Relaxed structures from a DFT study of the aqueous cleavage of the Si-O bond of SiH2(OSiH3)-OSiH3 (a cluster model of hydrogen silsesquioxane) by HF2⁻; 3 further explicit waters

They can include metastable forms and fragments. Learned potentials proposed many of the starting structures.

The reactants' complex (2 F, 15 H, 5 O and 3 Si atoms, charge -1, singlet), relaxed in B3LYP-D4 in a continuum of water:
25
pbc="F F F"
Si 0.947 2.702 -1.936
O 0.843 1.2 -1.236
Si 1.699 0.122 -0.335
O 1.122 0.123 1.202
Si 0.711 1.174 2.421
F -0.574 -3.733 -0.516
F -1.447 -2.436 -2.179
O -2.471 -0.507 1.344
O -0.375 -2.363 1.767
O -1.87 0.063 -1.335
H 0.616 2.57 -3.372
H -0.024 3.597 -1.269
H 2.325 3.222 -1.769
H 1.482 -1.228 -0.881
H 3.12 0.526 -0.335
H -0.262 2.168 1.914
H 1.933 1.869 2.893
H 0.122 0.374 3.514
H -1.011 -3.088 -1.353
H -1.794 -1.186 1.556
H -2.272 -0.264 0.412
H -0.413 -2.882 0.927
H 0.296 -1.677 1.606
H -1.705 -0.846 -1.682
H -0.999 0.499 -1.359

The products' complex (2 F, 15 H, 5 O and 3 Si atoms, charge -1, singlet), relaxed in B3LYP-D4 in a continuum of water:
25
pbc="F F F"
Si 2.781 -0.865 -0.951
O 1.513 0.159 -0.657
Si 1.491 1.826 -0.4
O -0.929 -0.305 1.741
Si 0.003 -1.673 1.838
F -0.22 1.69 0.17
F 3.132 2.01 -0.933
O -2.6 1.217 -1.177
O -3.587 -0.306 0.953
O -0.802 -0.786 -2.085
H 3.39 -0.614 -2.279
H 3.819 -0.751 0.102
H 2.225 -2.237 -0.935
H 0.995 2.682 -1.5
H 1.843 2.309 0.955
H 1.424 -1.337 2.099
H -0.086 -2.485 0.602
H -0.545 -2.448 2.975
H -2.682 -0.349 1.341
H -3.06 0.723 -0.461
H -1.795 1.557 -0.739
H -0.631 0.431 1.151
H -4.117 0.181 1.602
H -1.515 -0.15 -1.862
H -0.045 -0.477 -1.551

An intermediate (2 F, 15 H, 5 O and 3 Si atoms, charge -1, singlet), relaxed in B3LYP-D4 in a continuum of water:
25
pbc="F F F"
Si -1.744 -0.862 -1.754
O -0.421 -0.412 -0.871
Si 0.62 -1.304 0.135
O 1.981 -0.19 -0.174
Si 2.616 0.262 -1.618
F -2.343 1.453 1.947
F -0.745 -2.426 0.514
O -0.653 2.069 0.354
O -2.582 -1.335 2.247
O 1.814 1.974 1.473
H -1.962 0.204 -2.762
H -2.96 -0.975 -0.915
H -1.502 -2.149 -2.451
H 0.66 -0.966 1.575
H 1.313 -2.454 -0.496
H 1.942 1.472 -2.158
H 2.487 -0.829 -2.622
H 4.056 0.579 -1.438
H 0.218 2.159 0.825
H -1.61 1.724 1.27
H -0.537 1.266 -0.208
H -1.94 -1.738 1.626
H -2.482 -0.372 2.119
H 1.971 1.132 0.973
H 1.803 1.718 2.408
